Relaxed structures from a DFT study of P on N's site next to interstitial N in GaN (P63mc)

They can include metastable forms and reference structures, such as a clean host or a free molecule. Learned potentials proposed many of the starting structures, and made any amorphous part.

A periodic cell (Ga150N150P, charge +1), relaxed in DD-r2SCAN (18.4% exact exchange):
301
Lattice="15.8551 0 0 -7.9275 13.7309 0 0 0 15.4707" pbc="T T T"
Ga 6.349 1.834 0.011
Ga 9.445 1.842 0.005
Ga 4.746 4.589 0.006
Ga 7.909 4.587 -0.001
Ga 3.173 7.337 -0.001
Ga 6.331 7.323 -0.001
Ga 9.496 7.322 -0.001
Ga -3.201 7.356 0.001
Ga -4.742 10.031 0.01
Ga -1.579 10.069 0
Ga 4.762 10.085 0.001
Ga -3.149 12.803 0.02
Ga 0.009 12.814 -0.001
Ga 3.272 1.851 0.071
Ga -6.28 12.645 0.065
P 0.315 1.003 0.512
N 9.523 1.833 1.948
N 12.717 1.82 1.923
N -1.564 4.553 1.923
N 1.601 4.566 1.919
N 4.76 4.574 1.95
N 7.929 4.577 1.943
N 11.108 4.569 1.933
N -3.164 7.305 1.944
N 0.005 7.313 1.935
N 3.175 7.319 1.943
N 6.343 7.32 1.943
N 9.514 7.316 1.943
N -1.576 10.058 1.945
N 1.592 10.065 1.94
N 4.76 10.062 1.946
N 7.934 10.064 1.946
N 0.013 12.814 1.945
N 3.179 12.815 1.938
N 3.233 1.82 2.007
N 6.369 1.831 1.955
N -4.737 10.035 1.954
N -6.274 12.748 2.018
N -3.146 12.803 1.966
N 6.336 12.798 1.962
N 0.183 1.747 2.062
Ga 4.818 0.898 2.616
Ga 7.946 0.909 2.588
Ga 11.106 0.908 2.576
Ga 14.27 0.871 2.613
Ga 0.041 3.659 2.558
Ga 3.187 3.661 2.601
Ga 6.35 3.661 2.585
Ga 9.514 3.663 2.575
Ga 12.693 3.654 2.568
Ga -1.574 6.399 2.577
Ga 1.593 6.403 2.568
Ga 4.761 6.408 2.579
Ga 7.927 6.406 2.578
Ga 11.099 6.402 2.574
Ga -3.151 9.132 2.588
Ga 0.011 9.147 2.573
Ga 3.175 9.15 2.575
Ga 9.518 9.144 2.584
Ga 6.345 9.15 2.578
Ga -4.695 11.842 2.627
Ga -1.56 11.886 2.587
Ga 1.595 11.896 2.572
Ga 4.754 11.887 2.578
Ga 7.937 11.889 2.598
Ga 1.764 0.818 2.745
N 7.937 0.91 4.528
N 11.11 0.915 4.517
N 14.287 0.914 4.536
N 0.013 3.64 4.505
N 3.177 3.653 4.543
N 6.345 3.657 4.528
N 9.515 3.661 4.515
N 12.693 3.655 4.512
N -1.577 6.395 4.516
N 1.59 6.394 4.514
N 4.76 6.404 4.522
N 7.929 6.406 4.521
N 11.101 6.404 4.515
N -3.159 9.143 4.528
N 0.007 9.147 4.516
N 3.174 9.149 4.518
N 6.347 9.15 4.522
N 9.52 9.15 4.527
N -1.572 11.892 4.531
N 1.592 11.896 4.516
N 4.763 11.897 4.527
N 7.939 11.897 4.545
N 1.633 0.887 4.629
N 4.778 0.904 4.555
N -4.73 11.881 4.563
Ga 9.519 1.831 5.149
Ga -1.572 4.565 5.145
Ga 11.099 4.576 5.141
Ga 0.008 7.319 5.145
Ga 3.175 7.319 5.149
Ga 3.174 12.809 5.148
Ga 0.021 1.821 5.176
Ga 3.212 1.832 5.213
Ga 6.36 1.83 5.173
Ga 12.69 1.828 5.157
Ga 1.59 4.57 5.164
Ga 4.765 4.579 5.163
Ga 7.93 4.577 5.156
Ga -3.166 7.312 5.15
Ga 6.344 7.321 5.156
Ga 9.514 7.318 5.154
Ga -4.744 10.048 5.175
Ga -1.575 10.061 5.16
Ga 1.591 10.066 5.152
Ga 4.759 10.062 5.152
Ga 7.931 10.058 5.161
Ga -6.321 12.775 5.211
Ga -3.149 12.804 5.188
Ga 0.011 12.809 5.161
Ga 6.348 12.804 5.17
N 0.004 1.83 7.122
N 3.176 1.828 7.146
N 6.341 1.831 7.114
N 9.507 1.834 7.09
N 12.686 1.827 7.101
N -1.577 4.575 7.092
N 1.584 4.572 7.112
N 4.757 4.578 7.105
N 7.924 4.578 7.098
N 11.09 4.581 7.08
N -3.174 7.323 7.091
N 0.002 7.327 7.086
N 3.173 7.323 7.092
N 6.341 7.322 7.099
N 9.51 7.323 7.096
N -4.756 10.066 7.116
N -1.584 10.069 7.103
N 1.586 10.069 7.096
N 4.757 10.065 7.094
N 7.928 10.065 7.104
N -6.335 12.811 7.145
N -3.167 12.814 7.128
N 0.001 12.814 7.104
N 3.167 12.812 7.087
N 6.346 12.817 7.116
Ga 7.927 0.914 7.735
Ga 11.084 0.909 7.71
Ga 14.271 0.917 7.744
Ga -0.001 3.66 7.746
Ga 3.18 3.664 7.745
Ga 6.343 3.663 7.74
Ga 9.508 3.663 7.724
Ga 12.674 3.672 7.697
Ga -1.585 6.418 7.711
Ga 1.586 6.417 7.719
Ga 4.756 6.41 7.733
Ga 7.925 6.408 7.732
Ga 11.094 6.41 7.723
Ga 9.512 9.149 7.737
Ga -3.168 9.152 7.735
Ga 0.002 9.156 7.73
Ga 3.17 9.154 7.727
Ga 6.339 9.152 7.733
Ga -1.579 11.897 7.745
Ga 1.585 11.898 7.733
Ga 4.747 11.894 7.718
Ga 7.933 11.889 7.743
Ga 1.585 0.914 7.766
Ga 4.765 0.912 7.763
Ga -4.748 11.893 7.762
N 11.065 0.909 9.646
N 12.657 3.686 9.63
N 1.56 0.93 9.732
N 4.742 0.917 9.706
N 7.911 0.916 9.678
N 14.258 0.924 9.712
N -0.01 3.669 9.714
N 3.176 3.657 9.686
N 6.335 3.664 9.683
N 9.499 3.665 9.667
N -1.593 6.435 9.65
N 1.582 6.427 9.66
N 4.75 6.409 9.678
N 7.92 6.411 9.676
N 11.089 6.418 9.667
N -3.176 9.166 9.677
N -0.003 9.161 9.674
N 3.167 9.159 9.671
N 6.336 9.157 9.676
N 9.51 9.155 9.679
N -4.763 11.909 9.706
N -1.59 11.904 9.688
N 1.58 11.902 9.677
N 4.739 11.895 9.657
N 7.938 11.895 9.682
Ga 12.625 1.86 10.233
Ga -0.02 1.844 10.346
Ga 3.164 1.834 10.34
Ga 6.334 1.835 10.32
Ga 9.492 1.836 10.3
Ga -1.63 4.611 10.251
Ga 1.609 4.605 10.27
Ga 4.757 4.583 10.318
Ga 7.917 4.582 10.31
Ga 11.074 4.592 10.294
Ga -3.185 7.337 10.298
Ga -0.005 7.334 10.3
Ga 3.171 7.335 10.305
Ga 6.336 7.326 10.31
Ga 9.503 7.327 10.309
Ga -4.764 10.071 10.316
Ga -1.588 10.073 10.313
Ga 1.583 10.074 10.309
Ga 4.749 10.07 10.309
Ga 7.924 10.061 10.312
Ga -6.347 12.819 10.34
Ga -3.171 12.816 10.331
Ga -0.003 12.818 10.315
Ga 3.163 12.817 10.305
Ga 6.333 12.779 10.263
N 9.472 1.843 12.242
N 12.574 1.883 12.15
N -1.66 4.639 12.181
N 1.637 4.631 12.205
N 11.063 4.598 12.24
N -3.199 7.348 12.24
N -0.008 7.331 12.248
N 3.176 7.341 12.249
N 6.333 12.75 12.191
N 3.147 1.83 12.298
N 6.321 1.838 12.262
N 4.748 4.58 12.264
N 7.908 4.585 12.254
N 6.333 7.326 12.253
N 9.497 7.33 12.253
N -4.77 10.076 12.258
N -1.591 10.075 12.257
N 1.583 10.076 12.253
N 4.751 10.069 12.252
N 7.924 10.063 12.252
N -6.348 12.837 12.299
N -3.175 12.819 12.275
N -0.004 12.82 12.259
N 3.171 12.825 12.253
N -0.061 1.873 12.449
Ga 14.055 0.824 12.673
Ga -0.007 3.884 12.712
Ga 12.641 3.686 12.848
Ga 4.756 0.914 12.911
Ga 7.905 0.918 12.89
Ga 11.041 0.926 12.879
Ga 3.172 3.668 12.901
Ga 6.332 3.666 12.897
Ga 9.488 3.669 12.883
Ga 4.751 6.415 12.889
Ga 7.915 6.413 12.888
Ga 11.079 6.424 12.882
Ga -1.618 6.457 12.875
Ga 1.596 6.452 12.887
Ga -3.181 9.169 12.887
Ga -0.002 9.166 12.887
Ga 3.17 9.165 12.892
Ga 6.334 9.154 12.888
Ga 9.506 9.154 12.895
Ga -4.751 11.894 12.905
Ga -1.584 11.902 12.899
Ga 1.583 11.905 12.889
Ga 4.744 11.886 12.907
Ga 7.925 11.884 12.89
Ga 1.596 0.911 12.966
N 13.833 0.86 14.551
Ga -0.66 2.214 14.559
N -0.097 3.984 14.643
N 7.897 0.911 14.832
N 10.972 0.915 14.822
N 3.15 3.653 14.848
N 6.325 3.663 14.843
N 9.488 3.67 14.83
N 12.661 3.683 14.809
N 1.591 6.429 14.829
N 4.747 6.408 14.834
N 7.914 6.411 14.833
N 11.084 6.42 14.829
N -1.625 6.494 14.818
N 6.333 9.146 14.833
N 9.512 9.148 14.841
N -3.165 9.162 14.83
N 0.006 9.164 14.83
N 3.177 9.163 14.835
N -4.701 11.843 14.844
N -1.572 11.896 14.842
N 1.59 11.899 14.832
N 4.781 11.909 14.846
N 7.945 11.866 14.822
N 4.785 0.905 14.854
N 1.771 0.802 15.001
Ga 1.567 4.592 15.446
Ga 12.505 1.846 15.456
Ga 11.064 4.596 15.459
Ga -1.669 4.708 15.465
Ga -0.001 7.34 15.458
Ga 7.913 10.048 15.469
Ga 1.592 10.074 15.466
Ga 3.178 12.814 15.458
Ga 6.402 12.896 15.467

A periodic cell (Ga150N150P, net moment 1 μB), relaxed in DD-r2SCAN (18.4% exact exchange):
301
Lattice="15.8551 0 0 -7.9275 13.7309 0 0 0 15.4707" pbc="T T T"
Ga 0.002 1.829 0.003
Ga 3.166 1.814 0.006
Ga 9.514 1.823 0.01
Ga 12.688 1.829 0.004
Ga -1.582 4.574 0.004
Ga 1.581 4.573 0.002
Ga 7.93 4.555 0.027
Ga 11.109 4.571 0.005
Ga -3.164 7.325 0.01
Ga -0.021 7.326 0.008
Ga 9.533 7.331 0.027
Ga -1.587 10.072 -0.001
Ga -6.331 12.828 0.006
Ga -3.169 12.814 0.003
Ga -0.003 12.815 -0.001
Ga 3.158 12.831 0.008
Ga 6.343 12.821 0.002
Ga 4.733 4.509 0.068
Ga 3.106 7.332 0.068
Ga 4.716 10.121 0.068
Ga 7.974 10.124 0.068
N 0.001 1.83 1.947
N 3.169 1.824 1.949
N 6.342 1.822 1.942
N 9.511 1.828 1.95
N 12.684 1.83 1.947
N -1.585 4.577 1.947
N 1.582 4.575 1.946
N 11.103 4.574 1.946
N -3.17 7.326 1.95
N -0.011 7.326 1.95
N 6.334 7.327 1.858
N -4.749 10.073 1.942
N -1.589 10.072 1.944
N 1.572 10.077 1.94
N -6.338 12.82 1.949
N -3.172 12.816 1.947
N -0.004 12.817 1.944
N 3.163 12.823 1.95
N 6.342 12.819 1.946
N 4.753 4.547 1.994
N 7.928 4.568 1.958
N 3.141 7.336 1.991
N 9.521 7.327 1.958
N 4.73 10.089 1.991
N 7.951 10.087 1.994
Ga 4.766 6.415 2.534
Ga 7.902 6.422 2.537
Ga 6.34 9.141 2.534
Ga 1.586 0.915 2.586
Ga 4.756 0.914 2.582
Ga 7.926 0.912 2.581
Ga 11.097 0.919 2.583
Ga 14.27 0.918 2.581
Ga 6.346 3.645 2.588
Ga -0.002 3.659 2.581
Ga 3.158 3.651 2.594
Ga 9.518 3.66 2.579
Ga 12.687 3.66 2.58
Ga -1.59 6.406 2.583
Ga 1.566 6.401 2.591
Ga 11.102 6.404 2.579
Ga -3.17 9.157 2.581
Ga -0.007 9.157 2.579
Ga 3.148 9.167 2.596
Ga 9.529 9.158 2.588
Ga -4.755 11.901 2.582
Ga -1.588 11.901 2.579
Ga 1.579 11.904 2.579
Ga 4.752 11.92 2.591
Ga 7.93 11.917 2.594
N 1.585 0.915 4.529
N 4.755 0.915 4.527
N 7.925 0.915 4.525
N 11.098 0.919 4.525
N 14.27 0.919 4.524
N 6.344 3.65 4.521
N -0.003 3.659 4.524
N 3.158 3.654 4.529
N 9.52 3.658 4.517
N 12.686 3.66 4.522
N -1.589 6.406 4.525
N 1.568 6.4 4.527
N 4.752 6.409 4.501
N 7.924 6.409 4.5
N 11.105 6.403 4.517
N -3.172 9.156 4.525
N -0.006 9.156 4.523
N 3.153 9.164 4.525
N 6.339 9.157 4.501
N 9.524 9.157 4.521
N -4.757 11.901 4.527
N -1.588 11.901 4.524
N 1.58 11.904 4.523
N 4.754 11.919 4.527
N 7.927 11.915 4.529
Ga 4.754 4.569 5.121
Ga 7.929 4.571 5.125
Ga 3.157 7.327 5.12
Ga 6.338 7.325 5.125
Ga 9.519 7.324 5.125
Ga 4.746 10.079 5.12
Ga 7.932 10.075 5.121
Ga -0.001 1.831 5.16
Ga 3.17 1.828 5.165
Ga 6.341 1.827 5.163
Ga 9.511 1.83 5.155
Ga 12.685 1.831 5.157
Ga -1.586 4.576 5.157
Ga 1.579 4.573 5.162
Ga 11.102 4.575 5.152
Ga -3.172 7.325 5.155
Ga -0.008 7.326 5.158
Ga -4.754 10.072 5.163
Ga -1.589 10.072 5.159
Ga 1.574 10.076 5.162
Ga -6.341 12.818 5.165
Ga -3.173 12.816 5.16
Ga -0.004 12.817 5.159
Ga 3.164 12.821 5.158
Ga 6.342 12.822 5.162
N 0.001 1.83 7.103
N 3.17 1.828 7.108
N 6.34 1.831 7.107
N 9.512 1.826 7.097
N 12.687 1.829 7.1
N -1.583 4.575 7.1
N 1.585 4.575 7.104
N 4.753 4.555 7.063
N 7.932 4.553 7.065
N 11.104 4.574 7.094
N -3.168 7.326 7.097
N -0.009 7.328 7.099
N 3.14 7.336 7.058
N 6.34 7.324 7.091
N 9.536 7.331 7.065
N -4.758 10.07 7.107
N -1.591 10.072 7.103
N 1.573 10.076 7.103
N 4.729 10.089 7.058
N 7.944 10.083 7.063
N -6.341 12.817 7.108
N -3.174 12.817 7.104
N -0.006 12.818 7.103
N 3.162 12.821 7.099
N 6.343 12.817 7.104
Ga 4.705 6.387 7.629
Ga 7.97 6.383 7.643
Ga 6.334 9.209 7.629
Ga 1.585 0.915 7.738
Ga 4.757 0.915 7.739
Ga 7.926 0.917 7.736
Ga 11.099 0.918 7.73
Ga 14.271 0.915 7.737
Ga 0 3.66 7.737
Ga 3.172 3.659 7.735
Ga 6.341 3.666 7.725
Ga 9.52 3.655 7.724
Ga 12.688 3.659 7.733
Ga -1.587 6.406 7.73
Ga 1.573 6.409 7.723
Ga 11.107 6.404 7.724
Ga -3.174 9.154 7.736
Ga -0.007 9.157 7.736
Ga 3.163 9.159 7.716
Ga 9.508 9.152 7.725
Ga -4.756 11.9 7.739
Ga -1.589 11.902 7.736
Ga 1.579 11.904 7.736
Ga 4.749 11.91 7.723
Ga 7.929 11.9 7.735
N 4.677 6.391 9.556
N 7.988 6.373 9.568
N 6.317 9.231 9.556
N 1.588 0.913 9.681
N 4.759 0.917 9.683
N 7.924 0.921 9.681
N 11.104 0.917 9.67
N 14.276 0.913 9.68
N 9.531 3.65 9.665
N 0.005 3.657 9.68
N 3.178 3.666 9.684
N 6.34 3.679 9.68
N 12.696 3.655 9.677
N -1.585 6.401 9.67
N 1.566 6.405 9.665
N 11.117 6.397 9.665
N 9.497 9.146 9.68
N -3.178 9.154 9.681
N -0.007 9.158 9.68
N 3.164 9.158 9.668
N -4.757 11.896 9.683
N -1.59 11.902 9.679
N 1.579 11.904 9.68
N 4.749 11.918 9.665
N 7.927 11.891 9.684
Ga 6.308 7.343 9.85
Ga 0.004 1.828 10.313
Ga 3.174 1.833 10.31
Ga 6.34 1.842 10.316
Ga 9.52 1.823 10.305
Ga 12.689 1.826 10.31
Ga -1.579 4.574 10.31
Ga 1.587 4.578 10.31
Ga 4.759 4.609 10.313
Ga 7.949 4.567 10.298
Ga 11.111 4.569 10.308
Ga -3.162 7.321 10.305
Ga -0.01 7.325 10.304
Ga 3.146 7.323 10.29
Ga 9.532 7.309 10.298
Ga -4.768 10.065 10.316
Ga -1.592 10.073 10.314
Ga 1.58 10.072 10.315
Ga 4.744 10.09 10.29
Ga 7.901 10.051 10.313
Ga -6.343 12.812 10.31
Ga -3.173 12.817 10.315
Ga -0.007 12.819 10.314
Ga 3.164 12.822 10.304
Ga 6.342 12.813 10.31
P 6.694 7.12 11.973
N 9.537 1.773 12.246
N 8.034 4.422 12.247
N -3.109 7.331 12.246
N -0.028 7.335 12.246
N 3.053 7.326 12.233
N 9.7 7.308 12.248
N 4.695 10.169 12.233
N 3.146 12.833 12.246
N 0.008 1.826 12.258
N 3.173 1.822 12.254
N 6.338 1.841 12.262
N 12.696 1.819 12.257
N -1.569 4.572 12.257
N 1.585 4.572 12.26
N 4.746 4.598 12.275
N 11.137 4.554 12.259
N -4.768 10.067 12.262
N -1.592 10.078 12.257
N 1.578 10.073 12.26
N 7.904 10.068 12.275
N -6.333 12.818 12.254
N -3.174 12.817 12.259
N -0.011 12.817 12.257
N 6.346 12.818 12.26
Ga 1.591 0.912 12.892
Ga 4.76 0.915 12.893
Ga 7.926 0.914 12.888
Ga 11.112 0.904 12.896
Ga 14.282 0.915 12.894
Ga 3.161 3.634 12.897
Ga 9.595 3.561 12.902
Ga 12.716 3.643 12.893
Ga 0.006 3.651 12.894
Ga 6.36 3.678 12.902
Ga -1.569 6.401 12.896
Ga 1.508 6.405 12.892
Ga 11.226 6.386 12.902
Ga 9.508 9.129 12.902
Ga -3.171 9.156 12.888
Ga -0.008 9.161 12.888
Ga 3.173 9.152 12.894
Ga -4.754 11.897 12.893
Ga -1.59 11.903 12.892
Ga 1.575 11.903 12.888
Ga 7.946 11.922 12.897
Ga 4.719 11.968 12.892
Ga 8.34 6.17 12.991
Ga 4.43 6.325 13.086
Ga 6.25 9.478 13.086
N 5.767 7.655 13.169
N 1.585 0.915 14.835
N 4.757 0.912 14.838
N 7.93 0.914 14.834
N 11.1 0.923 14.839
N 14.273 0.919 14.838
N 3.153 3.631 14.841
N 9.527 3.648 14.845
N -0.002 3.657 14.838
N 6.339 3.66 14.847
N 12.693 3.656 14.838
N -1.591 6.402 14.839
N 1.548 6.406 14.84
N 11.117 6.402 14.845
N -3.169 9.152 14.834
N -0.006 9.154 14.835
N 3.174 9.152 14.847
N 9.513 9.157 14.847
N -4.754 11.901 14.838
N -1.587 11.901 14.837
N 1.582 11.905 14.835
N 4.739 11.933 14.84
N 7.944 11.93 14.841
N 7.981 6.377 14.858
N 4.613 6.308 14.998
N 6.357 9.328 14.998
Ga 6.289 7.353 15.249
Ga 6.345 1.823 15.469
Ga -4.749 10.071 15.469
Ga 1.578 10.073 15.465

A periodic cell (Ga150N150P, charge -1), relaxed in DD-r2SCAN (18.4% exact exchange):
301
Lattice="15.8551 0 0 -7.9275 13.7309 0 0 0 15.4707" pbc="T T T"
Ga 0.009 1.82 0.003
Ga 3.185 1.815 0.002
Ga 6.35 1.832 0
Ga 12.699 1.845 0.002
Ga 1.624 4.499 0.015
Ga 7.93 4.577 -0.001
Ga -4.843 10.075 -0.002
Ga 4.875 10.091 0.01
Ga 7.938 10.074 0.004
Ga -6.339 12.823 0.003
Ga -3.18 12.843 0.007
Ga 0.017 12.795 0.008
Ga 6.368 12.831 0.001
Ga 3.245 12.906 0.01
Ga -0.032 7.038 0.146
Ga 1.936 10.283 0.066
Ga -1.922 10.184 0.196
N -0.709 8.837 0.352
N 0.001 1.821 1.948
N 3.171 1.825 1.945
N 6.344 1.838 1.947
N 9.519 1.837 1.942
N 12.687 1.825 1.947
N -1.597 4.543 1.943
N 4.763 4.574 1.946
N 7.931 4.579 1.945
N 11.101 4.577 1.941
N 3.177 7.319 1.947
N 6.349 7.325 1.941
N 9.512 7.324 1.942
N -4.81 10.075 1.947
N 7.915 10.075 1.948
N -6.348 12.819 1.948
N 6.347 12.819 1.947
N 1.611 4.521 1.96
N -3.159 7.333 1.953
N 1.628 10.107 1.959
N 4.772 10.076 1.955
N -0.006 12.827 1.956
N 3.183 12.832 1.954
N -3.199 12.861 1.951
N 0.048 7.135 2.084
N -1.772 10.214 2.141
Ga -0.086 9.126 2.291
Ga 1.587 0.915 2.582
Ga 4.751 0.937 2.588
Ga 7.933 0.928 2.576
Ga 11.101 0.924 2.587
Ga 14.271 0.915 2.582
Ga 3.19 3.642 2.589
Ga 0.003 3.653 2.58
Ga 6.347 3.666 2.58
Ga 9.516 3.667 2.576
Ga 12.678 3.651 2.581
Ga 1.644 6.342 2.634
Ga -1.599 6.367 2.619
Ga 4.764 6.409 2.568
Ga 7.93 6.408 2.575
Ga 11.105 6.411 2.566
Ga 3.174 9.146 2.588
Ga -3.244 9.155 2.645
Ga 6.342 9.151 2.587
Ga 9.487 9.152 2.586
Ga -4.761 11.905 2.58
Ga 1.582 11.917 2.598
Ga 4.761 11.904 2.582
Ga 7.927 11.902 2.582
Ga -1.617 11.992 2.659
N -0.015 9.151 4.423
N 1.587 0.916 4.528
N 4.755 0.926 4.532
N 7.93 0.93 4.522
N 11.097 0.92 4.528
N 14.269 0.915 4.527
N 0 3.655 4.525
N 3.181 3.654 4.533
N 6.344 3.664 4.526
N 9.512 3.663 4.522
N 12.678 3.655 4.525
N 4.767 6.404 4.517
N 7.927 6.406 4.521
N 11.087 6.401 4.515
N 3.175 9.15 4.526
N 6.34 9.151 4.528
N 9.498 9.152 4.529
N -4.761 11.904 4.527
N 1.584 11.913 4.533
N 4.759 11.903 4.525
N 7.925 11.901 4.527
N -1.608 6.389 4.553
N 1.615 6.385 4.567
N -3.21 9.141 4.573
N -1.59 11.945 4.586
Ga 0.001 7.34 5.094
Ga -1.577 10.065 5.095
Ga 1.551 10.052 5.099
Ga 0 1.828 5.159
Ga 3.171 1.831 5.168
Ga 6.343 1.835 5.162
Ga 9.513 1.837 5.159
Ga 12.683 1.829 5.161
Ga -1.587 4.563 5.161
Ga 1.59 4.561 5.168
Ga 4.76 4.578 5.16
Ga 7.928 4.578 5.157
Ga 11.096 4.576 5.154
Ga -3.187 7.31 5.165
Ga 3.186 7.321 5.158
Ga 6.343 7.32 5.157
Ga 9.51 7.32 5.155
Ga -4.778 10.076 5.17
Ga 4.752 10.071 5.152
Ga 7.919 10.07 5.162
Ga -6.345 12.817 5.159
Ga -3.186 12.83 5.178
Ga 0.007 12.836 5.169
Ga 3.172 12.816 5.155
Ga 6.341 12.816 5.159
N -0.001 1.827 7.103
N 3.17 1.831 7.111
N 6.341 1.832 7.108
N 9.512 1.833 7.104
N 12.683 1.828 7.103
N -1.587 4.559 7.099
N 1.586 4.561 7.104
N 4.757 4.577 7.106
N 7.926 4.577 7.103
N 11.094 4.574 7.1
N -3.188 7.313 7.097
N -0.003 7.32 7.065
N 3.183 7.32 7.093
N 6.342 7.321 7.102
N 9.508 7.321 7.1
N -4.777 10.078 7.106
N -1.593 10.071 7.068
N 1.582 10.069 7.066
N 4.76 10.074 7.092
N 7.921 10.071 7.103
N -6.347 12.818 7.103
N -3.187 12.826 7.112
N 0.004 12.83 7.103
N 3.177 12.82 7.095
N 6.342 12.817 7.101
Ga 1.584 0.915 7.739
Ga 4.755 0.919 7.746
Ga 7.928 0.919 7.744
Ga 11.097 0.915 7.735
Ga 14.269 0.915 7.736
Ga 0 3.657 7.738
Ga 3.172 3.661 7.743
Ga 6.341 3.663 7.74
Ga 9.511 3.662 7.738
Ga 12.679 3.658 7.734
Ga -1.592 6.401 7.692
Ga 1.589 6.404 7.693
Ga 4.757 6.407 7.741
Ga 7.925 6.407 7.738
Ga 11.091 6.403 7.738
Ga -3.182 9.151 7.693
Ga -0.006 9.153 7.69
Ga 3.171 9.152 7.7
Ga 6.337 9.152 7.733
Ga 9.503 9.151 7.736
Ga -4.764 11.904 7.742
Ga -1.588 11.905 7.698
Ga 1.586 11.902 7.704
Ga 4.756 11.901 7.73
Ga 7.925 11.901 7.736
N -1.613 6.389 9.627
N 1.601 6.395 9.631
N -3.202 9.143 9.631
N 3.19 9.144 9.637
N -0.005 9.154 9.645
N -1.59 11.921 9.639
N 1.588 11.919 9.642
N 1.585 0.915 9.682
N 4.756 0.918 9.688
N 7.927 0.916 9.687
N 11.097 0.918 9.677
N 14.271 0.916 9.678
N 0.002 3.66 9.678
N 3.172 3.66 9.685
N 6.341 3.661 9.683
N 9.509 3.66 9.682
N 12.676 3.656 9.675
N 4.755 6.406 9.684
N 7.923 6.405 9.681
N 11.088 6.402 9.679
N 9.501 9.149 9.676
N 6.342 9.151 9.674
N -4.759 11.904 9.682
N 4.758 11.902 9.672
N 7.927 11.902 9.678
Ga -0.008 7.28 10.209
Ga -1.629 10.084 10.212
Ga 1.617 10.084 10.227
Ga 0.001 1.832 10.315
Ga 3.17 1.832 10.318
Ga 6.343 1.831 10.32
Ga 9.512 1.829 10.317
Ga 12.684 1.829 10.31
Ga -1.59 4.571 10.299
Ga 1.586 4.582 10.316
Ga 4.755 4.578 10.319
Ga 7.925 4.576 10.317
Ga 11.095 4.575 10.316
Ga -3.175 7.321 10.292
Ga 3.161 7.324 10.307
Ga 6.337 7.323 10.316
Ga 9.508 7.32 10.316
Ga -4.768 10.068 10.299
Ga 4.758 10.069 10.304
Ga 7.923 10.07 10.309
Ga -6.343 12.817 10.317
Ga -3.169 12.815 10.315
Ga -0.001 12.807 10.305
Ga 3.172 12.817 10.307
Ga 6.342 12.816 10.312
N -0.026 7.256 12.114
N -1.672 10.092 12.131
N 1.642 10.098 12.142
N 12.688 1.828 12.25
N -1.59 4.558 12.238
N -3.175 7.324 12.241
N -4.783 10.076 12.237
N 4.77 10.077 12.242
N 7.924 10.074 12.248
N 3.181 12.822 12.247
N 0.005 1.83 12.257
N 3.173 1.83 12.258
N 6.346 1.829 12.262
N 9.511 1.827 12.261
N 1.586 4.586 12.257
N 4.757 4.578 12.261
N 7.926 4.575 12.259
N 11.096 4.577 12.259
N 3.155 7.326 12.256
N 6.337 7.322 12.26
N 9.51 7.319 12.259
N -6.341 12.819 12.258
N -3.166 12.812 12.261
N -0.003 12.799 12.257
N 6.349 12.82 12.255
Ga -0.044 9.159 12.515
Ga 1.589 0.917 12.892
Ga 4.76 0.912 12.888
Ga 7.928 0.901 12.897
Ga 11.104 0.917 12.886
Ga 14.273 0.919 12.889
Ga 0.004 3.665 12.889
Ga 3.168 3.665 12.89
Ga 6.341 3.661 12.896
Ga 9.512 3.66 12.894
Ga 12.683 3.658 12.883
Ga -1.584 6.396 12.861
Ga 1.546 6.438 12.915
Ga 4.741 6.412 12.897
Ga 7.923 6.406 12.894
Ga 11.103 6.411 12.899
Ga -3.198 9.16 12.869
Ga 3.176 9.162 12.885
Ga 6.344 9.156 12.886
Ga 9.501 9.153 12.882
Ga -4.756 11.899 12.888
Ga -1.583 11.865 12.896
Ga 1.595 11.89 12.886
Ga 4.762 11.903 12.887
Ga 7.93 11.901 12.89
P 0.41 9.118 14.606
N 1.594 0.914 14.837
N 4.767 0.918 14.831
N 7.928 0.909 14.841
N 14.279 0.921 14.835
N 11.124 0.971 14.827
N 0.006 3.636 14.838
N 3.205 3.622 14.831
N 12.67 3.647 14.825
N 6.348 3.661 14.839
N 9.513 3.666 14.837
N -1.619 6.31 14.797
N 4.753 6.408 14.84
N 7.93 6.402 14.837
N 11.114 6.415 14.843
N 6.402 9.146 14.826
N 9.477 9.143 14.823
N -3.312 9.17 14.799
N 3.369 9.176 14.825
N -4.762 11.91 14.839
N 4.794 11.924 14.837
N 7.94 11.903 14.836
N 1.685 12.053 14.827
N 1.619 6.289 14.86
N -1.599 11.896 14.851
Ga 9.516 1.835 15.465
Ga -1.604 4.52 15.464
Ga 4.76 4.579 15.468
Ga 11.103 4.585 15.464
Ga 3.144 7.344 15.462
Ga 6.343 7.321 15.464
Ga 9.52 7.318 15.465
Ga -3.119 7.354 15.468
